Relaxed surfaces of Na2Hf3O8 (P21/m)

Miller indices refer to the conventional cell with roughly a = 11.5 Å, b = 4.0 Å, c = 9.4 Å, beta = 106.5°. A slab's termination, or an adsorbate's site, needn't be the most stable one. Unless it was free, the lattice is the bulk crystal's, which may come from another functional.

A (100) slab (6 Hf, 4 Na and 16 O atoms), relaxed in r2SCAN:
26
Lattice="3.9689 0 0 0 9.4494 0 0 0 24.0038" pbc="T T F"
O 2.977 2.011 7.535
Na 0.992 3.619 7.753
O 2.977 0.646 8.147
O 2.977 4.256 8.978
Na 0.992 8.902 9.082
Hf 2.977 2.126 9.569
O 0.992 2.36 10.008
O 2.977 7.237 10.174
Hf 2.977 5.309 10.616
O 2.977 0.503 10.833
O 0.992 5.12 11.235
O 2.977 3.278 11.618
Hf 2.977 8.366 11.871
Hf 0.992 2.929 12.133
O 0.992 8.016 12.386
O 2.977 6.174 12.769
O 0.992 1.342 13.171
Hf 0.992 5.986 13.388
O 0.992 4.057 13.83
O 2.977 8.935 13.996
Hf 0.992 9.169 14.435
Na 2.977 2.392 14.922
O 0.992 7.038 15.026
O 0.992 1.199 15.857
Na 2.977 7.676 16.251
O 0.992 9.283 16.469
